Relaxed point defects in PtO2 (P63mc)

Each is one defect in a periodic cell, named by the atoms that it adds and removes. Nearby atoms may have rearranged, and its site needn't be the most stable one. Unless it was free, the lattice is the bulk crystal's, which may come from another functional.

One Pt vacancy (O48Pt23, charge -4), relaxed in r2SCAN+rVV10:
71
Lattice="6.2369 0 -8.2468 -3.1185 5.4013 -8.2468 3.1185 5.4013 8.2468" pbc="T T T"
O 3.113 5.237 -15.462
Pt 3.13 3.604 -12.384
O 3.13 5.409 -11.454
O 4.679 8.108 -11.454
O 4.67 2.717 -11.403
O 0.026 5.401 -11.424
O 3.118 3.595 -9.192
O 1.562 6.285 -9.215
O 4.678 6.312 -9.214
Pt 3.11 7.198 -8.253
Pt 3.155 1.798 -8.242
Pt -1.588 4.533 -8.247
Pt 1.55 4.498 -8.249
Pt 4.69 4.462 -8.242
Pt 6.23 7.196 -8.249
O 1.536 2.71 -7.284
O -0.016 5.402 -7.298
O 3.088 5.404 -7.283
O 6.23 5.389 -7.296
O 1.565 8.114 -7.286
O 4.674 8.08 -7.287
O 4.524 2.781 -7.208
O 3.103 1.793 -5.064
O 6.242 1.803 -5.108
O -1.534 4.491 -5.064
O 1.551 4.495 -5.056
O 4.679 4.512 -5.081
O 0.014 7.203 -5.081
O 3.127 7.204 -5.078
O 6.254 7.196 -5.057
O 4.681 9.898 -5.081
Pt 4.687 0.902 -4.153
Pt 6.239 3.602 -4.153
Pt -1.552 6.307 -4.153
Pt 1.565 0.902 -4.088
Pt 0.007 3.603 -4.087
Pt 3.123 3.6 -4.137
Pt 1.564 6.306 -4.13
Pt 4.684 6.302 -4.128
Pt 7.802 6.304 -4.088
Pt 3.129 9.007 -4.13
O 1.586 2.708 -3.156
O 4.686 2.7 -3.207
O 0.004 5.422 -3.176
O 3.128 5.398 -3.188
O 6.231 5.393 -3.175
O 1.561 8.108 -3.19
O 4.693 8.111 -3.188
O 1.668 0.829 -1.011
O 3.106 3.596 -0.951
O 6.214 3.597 -0.967
O -0.009 3.73 -1.007
O 7.681 6.239 -0.998
O 1.546 6.313 -0.965
O 4.664 6.286 -0.966
O 3.129 8.997 -0.966
O -0.007 9.005 -0.948
Pt 3.068 1.798 -0.002
Pt 1.532 4.461 0
Pt 4.672 4.499 -0.004
Pt 7.812 4.534 0.001
Pt 3.112 7.198 -0.004
O 1.684 2.772 1.02
O 3.132 5.402 0.963
O 6.236 5.4 0.951
O 1.546 8.077 0.963
O 1.565 4.525 3.182
O 4.684 4.517 3.19
O 3.122 7.202 3.218
Pt 3.122 3.607 4.109
O 3.118 5.385 5.091

One Pt vacancy (O48Pt23, charge -3, atomic moments summing to 0.9 μB), loosely relaxed in r2SCAN+rVV10:
71
Lattice="6.2369 0 -8.2468 -3.1185 5.4013 -8.2468 3.1185 5.4013 8.2468" pbc="T T T"
O 3.113 5.229 -15.462
Pt 3.129 3.604 -12.382
O 3.128 5.411 -11.453
O 4.68 8.105 -11.452
O 4.673 2.716 -11.408
O 0.025 5.4 -11.428
O 3.117 3.593 -9.196
O 1.56 6.287 -9.208
O 4.679 6.306 -9.204
Pt 3.112 7.198 -8.253
Pt 3.15 1.797 -8.242
Pt -1.592 4.54 -8.243
Pt 1.55 4.498 -8.25
Pt 4.692 4.455 -8.245
Pt 6.229 7.196 -8.249
O 1.536 2.709 -7.291
O -0.014 5.403 -7.295
O 3.096 5.399 -7.295
O 6.23 5.387 -7.296
O 1.563 8.111 -7.293
O 4.675 8.085 -7.295
O 4.517 2.784 -7.214
O 3.106 1.794 -5.064
O 6.244 1.801 -5.101
O -1.537 4.492 -5.064
O 1.555 4.498 -5.058
O 4.681 4.511 -5.078
O 0.015 7.203 -5.078
O 3.125 7.204 -5.074
O 6.253 7.197 -5.058
O 4.679 9.898 -5.078
Pt 4.686 0.902 -4.151
Pt 6.241 3.603 -4.15
Pt -1.552 6.307 -4.15
Pt 1.567 0.901 -4.093
Pt 0.007 3.605 -4.094
Pt 3.124 3.6 -4.136
Pt 1.565 6.306 -4.13
Pt 4.685 6.302 -4.129
Pt 7.801 6.304 -4.092
Pt 3.127 9.007 -4.129
O 1.582 2.71 -3.162
O 4.688 2.699 -3.206
O 0.005 5.422 -3.182
O 3.127 5.399 -3.189
O 6.231 5.394 -3.18
O 1.562 8.107 -3.189
O 4.689 8.11 -3.189
O 1.674 0.826 -1.003
O 3.108 3.594 -0.954
O 6.221 3.6 -0.957
O -0.008 3.733 -1
O 7.676 6.235 -0.992
O 1.544 6.306 -0.957
O 4.664 6.287 -0.961
O 3.121 9.001 -0.956
O -0.008 9.008 -0.947
Pt 3.072 1.798 -0.002
Pt 1.531 4.456 -0.003
Pt 4.672 4.498 -0.004
Pt 7.812 4.54 0.006
Pt 3.11 7.198 -0.006
O 1.697 2.779 1.021
O 3.125 5.399 0.952
O 6.233 5.401 0.955
O 1.545 8.084 0.953
O 1.566 4.523 3.184
O 4.684 4.515 3.189
O 3.124 7.204 3.218
Pt 3.123 3.607 4.112
O 3.122 5.389 5.086

One interstitial O atom (O49Pt24, charge -2), loosely relaxed in r2SCAN+rVV10:
73
Lattice="6.2369 0 -8.2468 -3.1185 5.4013 -8.2468 3.1185 5.4013 8.2468" pbc="T T T"
O 3.119 5.402 -15.763
O 3.121 5.365 -14.415
Pt 3.129 3.597 -12.291
Pt 1.56 6.302 -12.295
Pt 4.683 6.308 -12.299
O 3.126 5.409 -11.355
O 4.676 8.118 -11.36
O 4.687 2.697 -11.347
O -0.001 5.398 -11.35
O 3.136 3.609 -9.204
O 1.544 6.284 -9.206
O 4.662 6.323 -9.209
Pt 1.575 4.484 -8.264
Pt 4.675 4.54 -8.257
Pt 3.087 7.186 -8.259
O 4.692 2.727 -7.356
O -0.015 5.368 -7.37
O 4.65 8.109 -7.362
O 1.589 2.685 -7.308
O 3.105 5.396 -7.275
O 6.233 5.446 -7.302
O 1.528 8.085 -7.307
O 3.135 1.792 -5.015
O 6.23 1.875 -4.963
O -1.482 4.468 -4.951
O 1.557 4.486 -5.01
O 4.687 4.499 -5.023
O -0.007 7.191 -5.018
O 3.113 7.207 -5.014
O 6.239 7.216 -5.015
O 4.622 9.85 -4.951
Pt 1.574 0.892 -4.069
Pt 3.13 3.597 -4.076
Pt 1.556 6.296 -4.075
Pt 4.678 6.306 -4.078
Pt 7.802 6.314 -4.072
Pt -0.008 9 -4.076
Pt 0.027 3.587 -4.023
Pt 6.238 3.629 -4.04
Pt 3.101 8.987 -4.027
O 1.613 2.677 -3.105
O 4.677 2.71 -3.11
O 0.011 5.41 -3.105
O 3.119 5.399 -3.132
O 6.24 5.453 -3.114
O 1.514 8.079 -3.11
O 4.687 8.091 -3.107
O 1.566 0.915 -1.038
O 6.133 3.537 -1.01
O 3.098 3.616 -0.951
O -0.002 3.761 -1.017
O 1.572 6.319 -0.961
O 4.685 6.287 -0.959
O 7.79 6.324 -1.038
O 3.225 8.928 -1.021
O -0.002 8.985 -1.045
Pt -0.002 1.869 -0.141
Pt 7.757 4.48 -0.145
Pt 1.599 9.875 -0.149
Pt 3.096 1.795 -0.039
Pt 1.555 4.539 -0.007
Pt 4.656 4.488 -0.01
Pt -0.003 7.221 -0.039
Pt 3.143 7.186 -0.01
Pt 6.255 7.197 -0.039
O 1.536 2.723 0.888
O 6.247 5.374 0.879
O 1.578 8.102 0.89
O 3.118 5.402 0.979
O 1.553 4.518 3.229
O 4.675 4.489 3.237
O 3.139 7.2 3.238
O 3.123 5.401 5.117

One interstitial O atom (O49Pt24, charge -1, atomic moments summing to 0.9 μB), loosely relaxed in r2SCAN+rVV10:
73
Lattice="6.2369 0 -8.2468 -3.1185 5.4013 -8.2468 3.1185 5.4013 8.2468" pbc="T T T"
O 3.117 5.399 -15.774
O 3.123 5.368 -14.426
Pt 3.127 3.597 -12.288
Pt 1.559 6.302 -12.29
Pt 4.684 6.306 -12.293
O 4.689 2.697 -11.351
O -0.001 5.399 -11.351
O 4.679 8.112 -11.361
O 3.124 5.405 -11.349
O 3.136 3.61 -9.201
O 1.548 6.284 -9.202
O 4.66 6.321 -9.204
Pt 1.576 4.486 -8.261
Pt 4.675 4.535 -8.257
Pt 3.089 7.191 -8.259
O 4.694 2.719 -7.36
O -0.015 5.374 -7.371
O 4.655 8.116 -7.365
O 1.586 2.686 -7.308
O 3.108 5.402 -7.281
O 6.232 5.44 -7.305
O 1.526 8.086 -7.307
O 3.134 1.791 -5.013
O 6.235 1.863 -4.957
O 1.562 4.486 -5.01
O 4.691 4.508 -5.018
O -0.009 7.194 -5.015
O 3.111 7.21 -5.012
O 6.244 7.218 -5.012
O -1.492 4.469 -4.946
O 4.625 9.864 -4.946
Pt 1.572 0.893 -4.071
Pt 3.131 3.598 -4.078
Pt 1.557 6.297 -4.077
Pt 4.681 6.311 -4.079
Pt 7.803 6.313 -4.074
Pt -0.007 8.999 -4.076
Pt 0.027 3.592 -4.024
Pt 6.238 3.624 -4.039
Pt 3.104 8.989 -4.027
O 1.611 2.678 -3.112
O 4.675 2.707 -3.113
O 0.012 5.412 -3.108
O 3.124 5.402 -3.137
O 6.24 5.45 -3.12
O 1.518 8.077 -3.115
O 4.687 8.092 -3.109
O 1.571 0.916 -1.041
O 6.136 3.545 -1.006
O 3.096 3.613 -0.95
O -0.003 3.739 -1.009
O 1.574 6.318 -0.956
O 4.683 6.283 -0.955
O 7.781 6.319 -1.04
O 3.216 8.939 -1.01
O -0.002 8.981 -1.046
Pt -0.003 1.86 -0.142
Pt 7.755 4.479 -0.145
Pt 1.597 9.878 -0.149
Pt 3.098 1.795 -0.039
Pt 1.554 4.534 -0.007
Pt 4.654 4.487 -0.009
Pt -0.003 7.22 -0.039
Pt 3.142 7.189 -0.01
Pt 6.252 7.196 -0.038
O 1.532 2.715 0.885
O 6.245 5.376 0.88
O 1.576 8.113 0.883
O 3.118 5.403 0.971
O 1.551 4.513 3.233
O 4.68 4.485 3.24
O 3.139 7.209 3.24
O 3.123 5.401 5.112

One interstitial Pt atom (O48Pt25, charge +4), loosely relaxed in r2SCAN+rVV10:
73
Lattice="6.2369 0 -8.2468 -3.1185 5.4013 -8.2468 3.1185 5.4013 8.2468" pbc="T T T"
O 3.324 5.434 -15.719
Pt 3.059 3.64 -12.333
Pt 4.627 6.346 -11.88
O 4.654 2.74 -11.426
O -0.078 5.409 -11.429
O 2.994 5.365 -11.236
O 4.646 8.249 -11.227
O 1.684 6.294 -9.312
O 3.22 3.557 -9.245
O 4.738 6.29 -9.185
Pt 1.66 4.465 -8.366
Pt 4.744 4.482 -8.274
Pt 3.176 7.187 -8.272
Pt 4.714 9.873 -8.255
O 0.036 5.402 -7.57
O 1.625 2.706 -7.373
O 4.786 2.651 -7.394
O 3.159 5.372 -7.362
O 1.564 8.054 -7.391
O 6.284 5.391 -7.31
O 4.734 8.082 -7.305
Pt -1.493 6.274 -6.198
O 3.062 7.221 -5.071
O 6.217 7.267 -5.078
O 3.123 1.832 -5.038
O 1.543 4.533 -5.037
O 4.67 4.513 -5.032
O 4.644 9.958 -5.031
O -1.57 4.689 -4.887
O -0.152 7.145 -4.874
O 6.252 1.809 -4.81
Pt 0.008 3.636 -4.08
Pt 3.107 3.629 -4.098
Pt 1.55 6.306 -4.071
Pt 4.652 6.344 -4.147
Pt 7.765 6.359 -4.135
Pt 3.068 9.025 -4.135
Pt 4.617 0.917 -4.022
Pt 6.204 3.671 -4.014
O 1.529 2.713 -3.185
O 3.113 5.455 -3.177
O 6.202 5.495 -3.171
O 1.53 8.133 -3.167
O 4.651 8.129 -3.199
O 4.628 2.747 -3.096
O 0.074 5.38 -3.002
O 1.618 0.891 -1.2
O 3.227 8.925 -1.088
O 0.059 3.637 -1.006
O 3.17 3.666 -1.014
O 4.74 6.28 -0.952
O 7.807 6.252 -1.025
O 0.003 8.953 -1.017
O 6.301 3.612 -0.94
O 1.617 6.266 -0.946
Pt 3.218 1.801 -0.263
Pt 1.637 9.844 -0.279
Pt 0.038 1.792 -0.24
Pt 1.617 4.515 -0.006
Pt 4.727 4.498 -0.015
Pt 0.053 7.189 -0.017
Pt 3.19 7.187 -0.043
Pt 6.301 7.173 -0.04
O 1.631 2.534 0.785
O 1.628 8.147 0.838
O 3.174 5.398 0.937
O 6.29 5.392 0.94
O 1.506 4.522 3.226
O 4.619 4.503 3.17
O 3.088 7.265 3.165
Pt 4.642 6.329 4.09
Pt 3.066 3.658 4.172
O 3.095 5.445 5.049

One interstitial Pt atom (O48Pt25, charge +2, atomic moments summing to 1.9 μB), loosely relaxed in r2SCAN+rVV10:
73
Lattice="6.2369 0 -8.2468 -3.1185 5.4013 -8.2468 3.1185 5.4013 8.2468" pbc="T T T"
O 3.162 5.424 -15.767
Pt 3.111 3.598 -12.274
Pt 1.56 6.283 -12.272
Pt 4.699 6.305 -11.875
O 4.7 2.694 -11.371
O -0.016 5.394 -11.415
O 3.043 5.343 -11.205
O 4.691 8.221 -11.209
O 1.602 6.287 -9.285
O 3.133 3.58 -9.213
O 4.666 6.301 -9.17
Pt 1.582 4.482 -8.315
Pt 4.675 4.497 -8.261
Pt 3.097 7.193 -8.264
Pt 6.221 7.21 -8.259
O -0.062 5.434 -7.525
O 4.719 2.657 -7.39
O 1.482 8.072 -7.392
O 1.561 2.707 -7.33
O 3.102 5.388 -7.321
O 6.234 5.405 -7.315
O 4.652 8.107 -7.318
Pt -1.563 6.3 -6.216
O 3.174 1.789 -5.052
O 4.725 4.481 -5.052
O 3.103 7.194 -5.052
O 6.26 7.241 -5.053
O 1.573 4.51 -5.013
O 4.704 9.909 -5.006
O 6.343 1.749 -4.822
O -1.543 4.61 -4.829
O -0.074 7.152 -4.829
Pt 1.577 0.904 -4.143
Pt 3.159 3.595 -4.111
Pt 4.696 6.305 -4.137
Pt 3.118 8.993 -4.108
Pt 0.047 3.602 -4.035
Pt 6.262 3.631 -4.027
Pt 1.596 6.285 -4.031
Pt 0.006 9.029 -4.031
O 1.603 2.684 -3.173
O 3.172 5.4 -3.165
O 6.244 5.44 -3.165
O 4.674 8.079 -3.162
O 4.684 2.711 -3.118
O 1.587 8.112 -3.122
O 0.123 5.352 -2.965
O 1.546 0.901 -1.197
O 3.163 8.963 -1.051
O 6.196 3.589 -0.966
O -0.026 3.657 -1.03
O 3.109 3.669 -1.046
O 1.552 6.331 -0.962
O 4.665 6.301 -0.958
O 7.723 6.271 -1.047
O -0.053 8.961 -1.033
Pt -0.043 1.809 -0.254
Pt 3.129 1.82 -0.257
Pt 1.553 9.87 -0.256
Pt 1.545 4.539 -0.062
Pt 7.75 4.479 -0.065
Pt 4.65 4.507 -0.031
Pt 3.119 7.212 -0.03
Pt 6.226 7.184 -0.031
O 1.54 2.634 0.728
O 3.094 5.411 0.92
O 6.22 5.384 0.918
O 1.553 8.169 0.856
O 1.573 4.494 3.237
O 4.667 4.478 3.194
O 3.129 7.241 3.191
Pt 1.575 6.328 4.134
O 3.143 5.439 5.074

One interstitial Pt atom (O48Pt25, charge +3, atomic moments summing to 1 μB), loosely relaxed in r2SCAN+rVV10:
73
Lattice="6.2369 0 -8.2468 -3.1185 5.4013 -8.2468 3.1185 5.4013 8.2468" pbc="T T T"
O 3.309 5.432 -15.734
Pt 3.063 3.645 -12.329
Pt 4.636 6.349 -11.868
O 4.658 2.747 -11.423
O -0.068 5.417 -11.43
O 2.994 5.365 -11.222
O 4.653 8.261 -11.212
O 1.683 6.286 -9.305
O 3.214 3.556 -9.242
O 4.738 6.286 -9.173
Pt 1.656 4.459 -8.356
Pt 4.743 4.477 -8.269
Pt 3.175 7.178 -8.263
Pt 4.71 9.867 -8.263
O 0.038 5.392 -7.553
O 4.789 2.639 -7.397
O 1.625 2.697 -7.361
O 1.559 8.048 -7.386
O 3.159 5.366 -7.348
O 6.287 5.385 -7.299
O 4.731 8.082 -7.3
Pt -1.535 6.301 -6.208
O 3.065 7.226 -5.084
O 6.221 7.272 -5.083
O 3.13 1.836 -5.046
O 1.547 4.537 -5.047
O 4.674 4.512 -5.04
O 4.65 9.963 -5.033
O -1.578 4.704 -4.889
O -0.162 7.156 -4.882
O 6.275 1.803 -4.798
Pt 1.53 0.934 -4.16
Pt 4.655 6.347 -4.152
Pt 0.008 3.644 -4.085
Pt 3.109 3.634 -4.103
Pt 1.55 6.313 -4.077
Pt 7.767 6.365 -4.135
Pt 3.072 9.028 -4.138
Pt 4.625 0.92 -4.024
Pt 6.21 3.673 -4.015
O 1.529 2.718 -3.19
O 3.114 5.459 -3.18
O 6.204 5.493 -3.17
O 1.533 8.137 -3.167
O 4.652 8.13 -3.198
O 4.632 2.75 -3.098
O 0.083 5.383 -2.999
O 1.623 0.882 -1.204
O 3.226 8.923 -1.084
O 0.055 3.64 -1.019
O 3.169 3.655 -1.017
O 7.798 6.244 -1.036
O 4.735 6.273 -0.959
O 0.006 8.948 -1.016
O 6.296 3.599 -0.938
O 1.613 6.265 -0.946
Pt 0.03 1.789 -0.263
Pt 3.215 1.791 -0.258
Pt 1.64 9.842 -0.269
Pt 1.613 4.511 -0.012
Pt 4.722 4.491 -0.013
Pt 0.053 7.187 -0.007
Pt 3.188 7.182 -0.04
Pt 6.296 7.168 -0.041
O 1.621 2.536 0.767
O 1.63 8.147 0.849
O 3.171 5.391 0.94
O 6.286 5.382 0.939
O 1.51 4.527 3.223
O 4.622 4.51 3.168
O 3.09 7.27 3.159
Pt 3.068 3.661 4.176
O 3.1 5.452 5.049

One interstitial Pt atom (O48Pt25, charge +1, atomic moments summing to 2.9 μB), loosely relaxed in r2SCAN+rVV10:
73
Lattice="6.2369 0 -8.2468 -3.1185 5.4013 -8.2468 3.1185 5.4013 8.2468" pbc="T T T"
O 3.131 5.363 -15.749
Pt 3.133 3.621 -12.359
Pt 1.589 6.327 -12.269
Pt 4.728 6.375 -11.782
O 4.704 2.738 -11.431
O 0.002 5.451 -11.409
O 3.081 5.324 -11.252
O 4.696 8.466 -11.208
O 3.12 3.544 -9.213
O 1.564 6.253 -9.247
O 4.643 6.263 -9.199
Pt 1.564 4.445 -8.292
Pt 4.662 4.458 -8.266
Pt 3.083 7.156 -8.261
Pt 6.214 7.165 -8.288
O 4.698 2.631 -7.373
O -0.086 5.378 -7.443
O 1.551 2.655 -7.331
O 3.102 5.353 -7.319
O 6.216 5.375 -7.326
O 1.492 8.04 -7.35
O 4.652 8.069 -7.345
Pt -1.63 6.154 -6.066
O -1.545 4.252 -5.228
O 4.706 4.539 -5.07
O 6.245 7.253 -5.107
O 3.2 1.842 -5.046
O 1.592 4.574 -5.022
O 3.093 7.248 -5.032
O 4.701 9.96 -5.03
O 6.362 1.803 -4.788
O -0.04 7.244 -4.773
Pt 1.597 0.968 -4.143
Pt 0.038 3.635 -4.112
Pt 3.164 3.649 -4.107
Pt 6.276 3.707 -4.057
Pt 4.695 6.361 -4.14
Pt 3.134 9.049 -4.097
Pt 1.595 6.338 -4.004
O 1.605 2.751 -3.164
O 3.186 5.439 -3.151
O 6.255 5.512 -3.192
O 4.691 8.141 -3.155
O 4.707 2.771 -3.125
O 1.597 8.182 -3.098
O 0.111 5.332 -2.994
O 1.546 0.87 -1.13
O 6.171 3.548 -0.968
O -0.024 3.599 -1.005
O 3.094 3.601 -0.998
O 7.733 6.249 -1.045
O 1.548 6.273 -0.977
O 4.668 6.252 -0.962
O -0.043 8.931 -1.043
O 3.153 8.937 -1.029
Pt -0.044 1.767 -0.196
Pt 3.106 1.773 -0.162
Pt 1.544 9.829 -0.219
Pt 7.746 4.442 -0.083
Pt 1.535 4.485 -0.036
Pt 4.641 4.463 -0.017
Pt 6.221 7.147 -0.034
Pt 3.112 7.161 -0.043
O 1.518 2.593 0.833
O 1.541 8.093 0.836
O 6.223 5.344 0.908
O 3.087 5.376 0.926
O 3.157 7.262 3.145
O 4.702 4.539 3.194
O 1.595 4.556 3.201
Pt 1.586 6.378 4.09
Pt 3.141 3.713 4.218
O 3.151 5.539 5.064

O in place of one Pt atom (O49Pt23, charge -2, atomic moments summing to 1.8 μB), loosely relaxed in r2SCAN+rVV10:
72
Lattice="6.2369 0 -8.2468 -3.1185 5.4013 -8.2468 3.1185 5.4013 8.2468" pbc="T T T"
O 3.114 5.297 -15.558
Pt 3.128 3.617 -12.365
O 4.68 2.723 -11.411
O 0.007 5.397 -11.425
O 3.127 5.414 -11.414
O 4.69 8.121 -11.413
O 3.124 3.58 -9.219
O 1.549 6.272 -9.23
O 4.683 6.281 -9.224
Pt 1.556 4.481 -8.28
Pt 4.688 4.451 -8.254
Pt 3.109 7.175 -8.282
O 6.233 1.292 -7.339
O 1.539 2.691 -7.325
O -0.002 5.379 -7.326
O 3.086 5.39 -7.319
O 6.23 5.382 -7.303
O 1.566 8.093 -7.324
O 4.669 8.066 -7.327
O 4.457 2.801 -7.219
O -1.547 4.517 -5.051
O 1.56 4.505 -5.062
O 4.689 4.514 -5.056
O 0.004 7.207 -5.059
O 3.125 7.211 -5.082
O 6.251 7.217 -5.058
O 4.688 9.923 -5.065
O 3.116 1.8 -5.047
O 6.241 1.825 -5.019
Pt 1.562 0.908 -4.1
Pt 4.682 0.914 -4.105
Pt 0.008 3.612 -4.102
Pt 3.123 3.61 -4.124
Pt 6.24 3.621 -4.098
Pt -1.549 6.318 -4.104
Pt 1.567 6.312 -4.131
Pt 4.683 6.317 -4.13
Pt 7.801 6.319 -4.097
Pt 3.124 9.014 -4.139
O 1.571 2.715 -3.168
O 4.675 2.716 -3.164
O 0.018 5.419 -3.174
O 3.128 5.414 -3.188
O 6.23 5.43 -3.169
O 1.57 8.116 -3.194
O 4.681 8.119 -3.19
O 1.677 0.831 -1.004
O 3.103 3.584 -0.973
O 6.216 3.575 -0.988
O -0.006 3.713 -0.989
O 7.672 6.234 -0.998
O 1.543 6.283 -0.98
O 4.677 6.273 -0.982
O -0.004 8.985 -0.981
O 3.128 8.975 -0.991
Pt 7.778 4.499 -0.053
Pt 1.569 9.9 -0.055
Pt 3.077 1.787 -0.02
Pt 1.537 4.453 -0.009
Pt 4.668 4.482 -0.031
Pt -0.006 7.176 -0.028
Pt 3.117 7.176 -0.036
Pt 6.267 7.187 -0.017
O 3.137 5.391 0.928
O 6.227 5.378 0.924
O 1.556 8.066 0.919
O 1.766 2.8 1.024
O 1.556 4.524 3.203
O 4.678 4.52 3.182
O 3.124 7.21 3.204
Pt 3.122 3.615 4.122
O 3.121 5.404 5.082

O in place of one Pt atom (O49Pt23, charge -4), loosely relaxed in r2SCAN+rVV10:
72
Lattice="6.2369 0 -8.2468 -3.1185 5.4013 -8.2468 3.1185 5.4013 8.2468" pbc="T T T"
O 3.114 5.059 -15.49
Pt 3.129 3.659 -12.371
O 4.677 2.772 -11.411
O -0.001 5.423 -11.429
O 3.127 5.45 -11.417
O 4.702 8.147 -11.405
O 1.552 6.235 -9.252
O 4.682 6.281 -9.259
O 3.135 3.551 -9.218
Pt 4.69 4.436 -8.266
Pt 1.568 4.453 -8.283
Pt 3.099 7.149 -8.3
Pt 4.665 9.851 -8.33
O 1.544 2.668 -7.314
O -0.006 5.348 -7.346
O 3.082 5.381 -7.308
O 6.232 5.368 -7.319
O 4.663 8.02 -7.341
O 1.567 8.07 -7.317
O 4.475 2.801 -7.2
O 6.187 0.986 -6.977
O 1.561 4.536 -5.07
O -1.54 4.553 -5.05
O 0.003 7.24 -5.069
O 3.118 7.246 -5.102
O 6.253 7.26 -5.064
O 4.685 9.961 -5.068
O 3.111 1.83 -5.046
O 6.241 1.892 -4.989
O 4.697 4.551 -5.042
Pt 3.122 9.05 -4.153
Pt 1.557 0.943 -4.097
Pt 4.678 0.95 -4.104
Pt 0.011 3.647 -4.104
Pt 3.125 3.642 -4.127
Pt 6.237 3.666 -4.056
Pt 1.567 6.348 -4.145
Pt -1.546 6.356 -4.105
Pt 4.682 6.362 -4.138
Pt 7.797 6.365 -4.091
O 4.658 2.74 -3.153
O 1.572 2.752 -3.168
O 3.129 5.449 -3.2
O 0.029 5.452 -3.18
O 6.224 5.527 -3.151
O 1.568 8.15 -3.21
O 4.681 8.165 -3.203
O 1.644 0.808 -1.026
O 6.179 3.545 -1.023
O 3.097 3.56 -0.975
O -0.005 3.679 -1.007
O 4.679 6.238 -0.998
O 7.724 6.208 -1.001
O 1.555 6.285 -1.011
O 0.001 8.946 -1.023
O 3.171 8.941 -1.023
Pt -0.001 7.153 -0.05
Pt 1.57 9.86 -0.091
Pt 3.065 1.762 -0.026
Pt 1.538 4.438 -0.022
Pt 4.664 4.455 -0.033
Pt 3.132 7.15 -0.047
Pt 6.288 7.159 -0.015
O 6.239 5.339 0.909
O 3.145 5.378 0.942
O 1.566 8.028 0.907
O 1.739 2.788 1.026
O 1.543 4.567 3.221
O 4.672 4.56 3.176
O 3.125 7.248 3.202
Pt 3.116 3.65 4.115
O 3.112 5.434 5.081

O in place of one Pt atom (O49Pt23, charge -1, atomic moments summing to 2.7 μB), loosely relaxed in r2SCAN+rVV10:
72
Lattice="6.2369 0 -8.2468 -3.1185 5.4013 -8.2468 3.1185 5.4013 8.2468" pbc="T T T"
O 3.112 5.417 -15.589
Pt 3.129 3.605 -12.368
O 4.682 2.715 -11.415
O 0.017 5.394 -11.431
O 3.13 5.409 -11.431
O 4.686 8.107 -11.433
O 3.119 3.582 -9.211
O 1.555 6.278 -9.216
O 4.688 6.275 -9.197
Pt -1.548 4.505 -8.27
Pt 1.555 4.486 -8.269
Pt 3.116 7.179 -8.265
Pt 3.13 1.794 -8.249
Pt 4.688 4.445 -8.24
Pt 6.23 7.18 -8.249
O 6.233 1.352 -7.668
O 1.529 2.696 -7.316
O 0.002 5.389 -7.309
O 3.087 5.389 -7.316
O 6.229 5.373 -7.285
O 1.573 8.099 -7.316
O 4.672 8.072 -7.304
O 4.426 2.819 -7.201
O 3.114 1.793 -5.053
O 6.242 1.804 -5.063
O -1.552 4.504 -5.066
O 1.562 4.5 -5.064
O 4.684 4.51 -5.063
O 0.013 7.201 -5.067
O 3.128 7.202 -5.071
O 6.25 7.203 -5.055
O 4.692 9.909 -5.074
Pt 1.565 0.901 -4.101
Pt 4.686 0.904 -4.124
Pt 0.007 3.605 -4.113
Pt 3.123 3.603 -4.127
Pt 6.242 3.607 -4.128
Pt -1.549 6.308 -4.128
Pt 1.568 6.305 -4.13
Pt 4.685 6.305 -4.125
Pt 7.802 6.306 -4.1
Pt 3.128 9.006 -4.137
O 1.569 2.711 -3.171
O 4.685 2.706 -3.183
O 0.01 5.415 -3.189
O 3.126 5.403 -3.186
O 6.233 5.4 -3.181
O 1.572 8.108 -3.191
O 4.683 8.11 -3.186
O 1.685 0.837 -0.983
O 3.105 3.583 -0.966
O 6.241 3.588 -0.959
O -0.007 3.741 -0.967
O 7.656 6.239 -0.979
O 1.536 6.275 -0.951
O 4.669 6.278 -0.968
O 3.101 8.989 -0.96
O -0.007 8.993 -0.948
Pt 3.093 1.794 -0.004
Pt 1.534 4.445 0.005
Pt 4.667 4.486 -0.022
Pt 7.771 4.506 -0.021
Pt 3.105 7.178 -0.019
O 3.133 5.388 0.931
O 6.219 5.388 0.94
O 1.55 8.072 0.942
O 1.797 2.82 1.046
O 1.565 4.517 3.194
O 4.683 4.512 3.184
O 3.124 7.2 3.206
Pt 3.126 3.607 4.119
O 3.123 5.394 5.08
